Sr3Li2Mg2P4 (P-3m1)

This crystal was built from Sr3Ag2Zn2P4 (P-3m1; itself a constructed crystal) by replacing Zn by Mg, then replacing Ag by Li.

How was it computed?
Our DFT code relaxed the cell in r2SCAN, with our DFT code's soft PAW datasets, plane waves to 500 eV, Gaussian smearing of 0.1 eV. A copy was also relaxed with the hybrid HSE06 (our DFT code) and PBEsol (our DFT code).

Computing times, on virtual CPUs of a shared AMD EPYC server
Method | k-points | One run
r2SCAN (our DFT code) | 9×9×2 | 40 s on 1 CPU
PBEsol (our DFT code) | 9×9×2 | 22 s on 1 CPU
OFR2 (VASP) | 9×9×2 | not given
r2SCAN+SOC (our DFT code) | 9×9×2 | 40 s on 2 CPUs
HSE06 (our DFT code) | 9×9×2 | 29 s on 6 CPUs
One run is the wall time to compute the 11-atom cell from scratch, at fixed geometry with those k-points, plus any analysis of its bands, orbitals and charges, which differs between methods.

The formation energy's elemental references include orthorhombic P.

Where are the atoms?
The crystal is trigonal (P-3m1). Its primitive cell in POSCAR format:
Sr3Li2Mg2P4
1.0
2.1674 0 3.7541
-4.3348 0 0
0 -15.3193 0
P Mg Sr Li
4 2 3 2
Direct
0.3333 0.6667 0.3893
0.6667 0.3333 0.6107
0.3333 0.6667 0.868
0.6667 0.3333 0.132
0.3333 0.6667 0.561
0.6667 0.3333 0.439
0 0 0
0 0 0.265
0 0 0.735
0.3333 0.6667 0.1316
0.6667 0.3333 0.8684

What does the calculation predict?
Property | Method and value
Band gap (eV) | r2SCAN gives 1.57, HSE06 gives 1.88, PBEsol gives 1.11
Formation energy (eV/atom) | r2SCAN gives −1.156, HSE06 gives −1.091, PBEsol gives −0.997
Volume per atom (Å³) | r2SCAN gives 22.66, HSE06 gives 22.54, PBEsol gives 22.05
Bulk modulus (GPa) | HSE06 gives 52, PBEsol gives 52
Harmonic-mean electron mass (m_e) | r2SCAN gives 0.433, HSE06 gives 0.416, PBEsol gives 0.403

In r2SCAN the gap is indirect; the valence edge is mainly P p; the conduction edge is mainly Sr d and Mg p.

What is known of its stability?
At 0 K, r2SCAN finds no imaginary vibration at the zone centre.